Relaxed crystal structures

InC2 (Immm), relaxed in r2SCAN+rVV10:
{"group": "Immm", "cell": {"a": 2.53, "b": 4.231, "c": 18.878}, "sites": [["In", "4i", 0, 0, 0.192], ["C", "4g", 0, 0.1676, 0], ["C", "4h", 0, 0.1672, 0.5]]}

InC2 (P21/m), relaxed in r2SCAN+rVV10:
{"group": "P2_1/m", "cell": {"a": 4.229, "b": 4.875, "c": 10.002, "beta": 101.41}, "sites": [["C", "2e", 0.3331, 0.25, 0], ["C", "2e", 0.6665, 0.25, 0], ["C", "4f", 0.1666, 0.0001, 0], ["In", "2e", -0.0615, 0.25, 0.3687], ["In", "2e", 0.44, 0.75, 0.3688]]}

InC2 (P21/m), relaxed in r2SCAN+rVV10:
{"group": "P2_1/m", "cell": {"a": 4.258, "b": 4.905, "c": 50.417, "beta": 90.9}, "sites": [["C", "2e", 0.0061, 0.25, 0.0331], ["C", "2e", 0.3394, 0.25, 0.0331], ["C", "2e", 0.0061, 0.75, 0.0331], ["C", "2e", 0.3394, 0.75, 0.0331], ["C", "4f", 0.5061, 0, 0.0331], ["C", "4f", 0.8394, 0, 0.0331], ["C", "2e", 0.0192, 0.25, 0.0993], ["C", "2e", 0.6859, 0.25, 0.0993], ["C", "2e", 0.0192, 0.75, 0.0993], ["C", "2e", 0.6859, 0.75, 0.0993], ["C", "4f", 0.5192, 0, 0.0993], ["C", "4f", 0.1859, 0, 0.0993], ["C", "2e", 0.0315, 0.25, 0.1655], ["C", "2e", 0.3648, 0.25, 0.1655], ["C", "2e", 0.0317, 0.75, 0.1655], ["C", "2e", 0.3649, 0.75, 0.1655], ["C", "4f", 0.5316, -0.0001, 0.1655], ["C", "4f", 0.8648, 0.0001, 0.1655], ["In", "2e", -0.047, 0.75, 0.2361], ["In", "2e", 0.4523, 0.25, 0.2361], ["In", "2e", -0.0392, 0.25, 0.2844], ["In", "2e", 0.4608, 0.75, 0.2844], ["In", "2e", -0.0306, 0.75, 0.3317], ["In", "2e", 0.4693, 0.25, 0.3317], ["In", "2e", -0.0219, 0.25, 0.3798], ["In", "2e", 0.4781, 0.75, 0.3798], ["In", "2e", -0.0132, 0.75, 0.4275], ["In", "2e", 0.4868, 0.25, 0.4275], ["In", "2e", -0.0044, 0.25, 0.4758], ["In", "2e", 0.4956, 0.75, 0.4758]]}

InC2 (P42/mmc), relaxed in r2SCAN+rVV10:
{"group": "P4_2/mmc", "cell": {"a": 4.381, "c": 6.56}, "sites": [["In", "2e", 0, 0, 0.25], ["C", "4j", 0.3548, 0, 0]]}

InC2 (P-3), relaxed in r2SCAN+rVV10:
{"group": "P-3", "cell": {"a": 4.254, "c": 70.207}, "sites": [["C", "2c", 0, 0, 0.0238], ["C", "2d", "1/3", "2/3", 0.0238], ["C", "2d", "2/3", "1/3", 0.0238], ["C", "6g", 0.3333, 0, 0.0238], ["C", "2c", 0, 0, 0.0713], ["C", "2d", "1/3", "2/3", 0.0713], ["C", "2d", "2/3", "1/3", 0.0713], ["C", "6g", 0.6667, 0, 0.0713], ["C", "2c", 0, 0, 0.1188], ["C", "2d", "1/3", "2/3", 0.1188], ["C", "2d", "2/3", "1/3", 0.1188], ["C", "6g", 0.3333, 0, 0.1188], ["C", "2c", 0, 0, 0.1663], ["C", "2d", "1/3", "2/3", 0.1663], ["C", "2d", "2/3", "1/3", 0.1663], ["C", "6g", 0.6667, -0.0002, 0.1663], ["In", "2d", "2/3", "1/3", 0.2145], ["In", "2c", 0, 0, 0.2386], ["In", "2d", "1/3", "2/3", 0.2621], ["In", "2d", "2/3", "1/3", 0.2872], ["In", "2c", 0, 0, 0.3125], ["In", "2d", "1/3", "2/3", 0.3371], ["In", "2d", "2/3", "1/3", 0.362], ["In", "2c", 0, 0, 0.3875], ["In", "2d", "1/3", "2/3", 0.4125], ["In", "2d", "2/3", "1/3", 0.4373], ["In", "2c", 0, 0, 0.4625], ["In", "2d", "1/3", "2/3", 0.4875]]}

In10C21 (P-3), no spin, relaxed in r2SCAN+rVV10:
{"group": "P-3", "cell": {"a": 6.498, "c": 24.857}, "sites": [["C", "2d", "1/3", "2/3", 0], ["C", "6g", 0.4762, 0.0952, 0], ["C", "6g", 0.1905, 0.2381, 0], ["C", "2c", 0, 0, 0.1342], ["C", "6g", 0.1428, 0.4286, 0.1343], ["C", "6g", 0.8571, 0.5714, 0.1342], ["C", "2d", "1/3", "2/3", 0.1343], ["C", "6g", 0.4762, 0.0953, 0.1342], ["C", "6g", 0.1905, 0.238, 0.1343], ["In", "2d", "2/3", "1/3", 0.2786], ["In", "6g", 0.1666, 0.3334, 0.2786], ["In", "2d", "1/3", "2/3", 0.3903], ["In", "6g", 0.8334, 0.6666, 0.3903], ["In", "1b", 0, 0, 0.5], ["In", "3f", 0.5, 0, 0.5]]}

InC2 (P-3m1), relaxed in r2SCAN+rVV10:
{"group": "P-3m1", "cell": {"a": 4.91, "c": 52.153}, "sites": [["C", "2c", 0, 0, 0.032], ["C", "6i", 0.5, 0.5, 0.032], ["C", "2d", "1/3", "2/3", 0.032], ["C", "6i", 0.8333, 0.1667, 0.032], ["C", "2c", 0, 0, 0.0961], ["C", "6i", 0.5, 0.5, 0.0961], ["C", "2d", "2/3", "1/3", 0.0961], ["C", "6i", 0.1667, 0.8333, 0.0961], ["C", "2c", 0, 0, 0.1601], ["C", "6i", 0.5, 0.5, 0.1601], ["C", "2d", "1/3", "2/3", 0.1601], ["C", "6i", 0.8332, 0.1668, 0.1601], ["In", "2d", "2/3", "1/3", 0.2319], ["In", "2c", 0, 0, 0.2248], ["In", "2d", "1/3", "2/3", 0.2644], ["In", "2d", "2/3", "1/3", 0.2915], ["In", "2c", 0, 0, 0.3137], ["In", "2d", "1/3", "2/3", 0.3381], ["In", "2d", "2/3", "1/3", 0.3641], ["In", "2c", 0, 0, 0.3878], ["In", "2d", "1/3", "2/3", 0.4133], ["In", "2d", "2/3", "1/3", 0.4379], ["In", "2c", 0, 0, 0.4627], ["In", "2d", "1/3", "2/3", 0.4874]]}

InC2 (C2/m), relaxed in r2SCAN+rVV10:
{"group": "C2/m", "cell": {"a": 8.506, "b": 4.911, "c": 52.091, "beta": 94.67}, "sites": [["In", "4i", 0.0188, 0, 0.0374], ["In", "4i", 0.0566, 0, 0.1125], ["In", "4i", 0.0941, 0, 0.1871], ["In", "4i", 0.1389, 0, 0.2754], ["In", "4i", 0.1974, 0, 0.7306], ["In", "4i", 0.2282, 0, 0.7908], ["In", "4i", 0.2648, 0, 0.8636], ["In", "4i", 0.302, 0, 0.9376], ["In", "4i", 0.3397, 0, 0.0127], ["In", "4i", 0.3771, 0, 0.087], ["In", "4i", 0.4151, 0, 0.1625], ["In", "4i", 0.4522, 0, 0.2362], ["C", "4i", 0.0363, 0, 0.4035], ["C", "4i", 0.0991, 0, 0.5322], ["C", "4i", 0.1304, 0, 0.5965], ["C", "4i", 0.1617, 0, 0.6608], ["C", "4i", 0.1716, 0, 0.3391], ["C", "4i", 0.2342, 0, 0.4678], ["C", "4i", 0.2658, 0, 0.5322], ["C", "4i", 0.3284, 0, 0.6608], ["C", "4i", 0.3384, 0, 0.3392], ["C", "4i", 0.3696, 0, 0.4035], ["C", "4i", 0.4009, 0, 0.4678], ["C", "4i", 0.4637, 0, 0.5965], ["C", "8j", 0.0158, 0.25, 0.5322], ["C", "8j", 0.0784, 0.2501, 0.6608], ["C", "8j", 0.0882, 0.2502, 0.3392], ["C", "8j", 0.1196, 0.25, 0.4035], ["C", "8j", 0.1509, 0.25, 0.4678], ["C", "8j", 0.2137, 0.25, 0.5965]]}

InC2 (P21/c), relaxed in r2SCAN+rVV10:
{"group": "P2_1/c", "cell": {"a": 50.439, "b": 4.905, "c": 4.258, "beta": 92.38}, "sites": [["In", "4e", 0.0242, 0, 0.2621], ["In", "4e", 0.0725, 0, 0.7862], ["In", "4e", 0.1202, 0, 0.3099], ["In", "4e", 0.1683, 0.5, 0.3339], ["In", "4e", 0.2157, 0, 0.3575], ["In", "4e", 0.2639, 0.5, 0.3813], ["C", "4e", 0.3343, 0.125, 0.5041], ["C", "4e", 0.3343, 0.1251, 0.8374], ["C", "4e", 0.3343, 0.625, 0.5043], ["C", "4e", 0.3343, 0.625, 0.8375], ["C", "4e", 0.4006, 0.125, 0.2026], ["C", "4e", 0.4006, 0.125, 0.8693], ["C", "4e", 0.4006, 0.625, 0.2026], ["C", "4e", 0.4006, 0.625, 0.8693], ["C", "4e", 0.4669, 0.125, 0.2342], ["C", "4e", 0.4669, 0.125, 0.5674], ["C", "4e", 0.4669, 0.625, 0.2342], ["C", "4e", 0.4669, 0.625, 0.5674]]}
